Relaxed structures: In0.4375Ga0.5625As/In0.75Ga0.25As0.1875P0.8125 on In0.25Ga0.75As(001)

Each layer is strained to the substrate's lattice, and an alloy is one quasirandom cell.

A superlattice of the two layers (As28Ga20In28P20), relaxed in r2SCAN:
96
Lattice="8.1459 0 0 0 8.1459 0 0 0 35.3498" pbc="T T T"
In 8.124 8.121 0.742
Ga 4.106 4.088 0.791
In 8.107 4.087 0.811
Ga 4.095 8.121 0.782
As 2.142 4.153 2.226
As 2.121 8.055 2.231
As 6.026 0.001 2.316
As 5.995 4.069 2.332
In 2.081 2.041 3.738
Ga 6.051 2.043 3.723
Ga 2.09 6.092 3.69
Ga 6.062 6.101 3.707
As 0.003 6.028 5.03
As 8.031 2.125 5.151
As 4.075 6.111 5.16
As 4.179 2.027 5.283
Ga 4.1 4.107 6.598
Ga 8.103 4.115 6.58
Ga 4.109 8.105 6.607
In 8.108 8.111 6.608
As 2.039 4.075 7.93
As 2.146 0.001 8.02
As 6.089 4.176 8.047
As 5.997 8.041 8.138
In 2.11 2.059 9.593
In 6.051 2.055 9.597
In 2.097 6.09 9.59
Ga 6.048 6.089 9.589
As 8.04 6.12 10.971
As 0.009 2.019 11.095
As 4.18 6.096 11.193
As 4.081 2.039 11.318
Ga 4.11 4.105 12.646
In 8.11 4.11 12.6
Ga 4.115 8.104 12.67
In 8.105 8.1 12.653
As 2.124 4.181 14.047
As 2.129 8.024 14.11
As 6.023 4.073 14.158
As 6.018 8.143 14.239
In 2.072 2.059 15.551
Ga 6.062 2.08 15.594
Ga 2.081 6.068 15.579
Ga 6.07 6.064 15.589
As 0.001 6.007 16.927
As 8.053 2.137 17.008
As 4.076 6.019 17.026
As 4.156 2.122 17.108
Ga 4.088 4.094 18.541
Ga 8.13 4.096 18.484
In 8.09 8.122 18.455
In 4.126 8.12 18.571
P 2.021 4.081 19.805
P 6.125 4.112 19.836
As 1.992 8.143 20.031
P 6.153 8.12 20.06
In 6.141 2.104 21.416
In 2.004 2.145 21.472
In 2.005 6.006 21.488
In 6.142 6.049 21.502
P 4.09 2.059 22.898
P 8.125 2.158 23.008
P 4.065 6.098 22.955
P 0.01 5.995 23.064
In 4.083 0.029 24.428
In 8.133 0.025 24.436
In 4.099 4.056 24.432
Ga 8.115 4.053 24.427
P 6.214 4.072 25.81
As 1.936 3.983 25.898
P 6.109 8.144 25.954
As 2.034 0.11 26.059
In 6.138 2.096 27.383
In 6.142 6.047 27.387
Ga 2.01 2.113 27.475
In 2.012 6.057 27.468
P 3.997 2.172 28.794
P 0.077 2.147 28.873
P 4.099 5.986 28.89
P 8.125 6.006 28.97
In 4.094 0.03 30.191
In 8.126 0.028 30.3
Ga 0.012 4.052 30.319
Ga 4.065 4.053 30.262
P 6.082 4.032 31.584
P 2.068 4.064 31.617
As 2.08 0.003 31.8
P 6.068 0.03 31.751
In 6.06 6.062 33.137
In 6.056 2.077 33.226
In 2.092 2.123 33.272
In 2.093 6.017 33.256
P 8.111 6.073 34.611
P 8.134 2.063 34.665
P 4.12 6.082 34.807
P 4.088 2.055 34.86
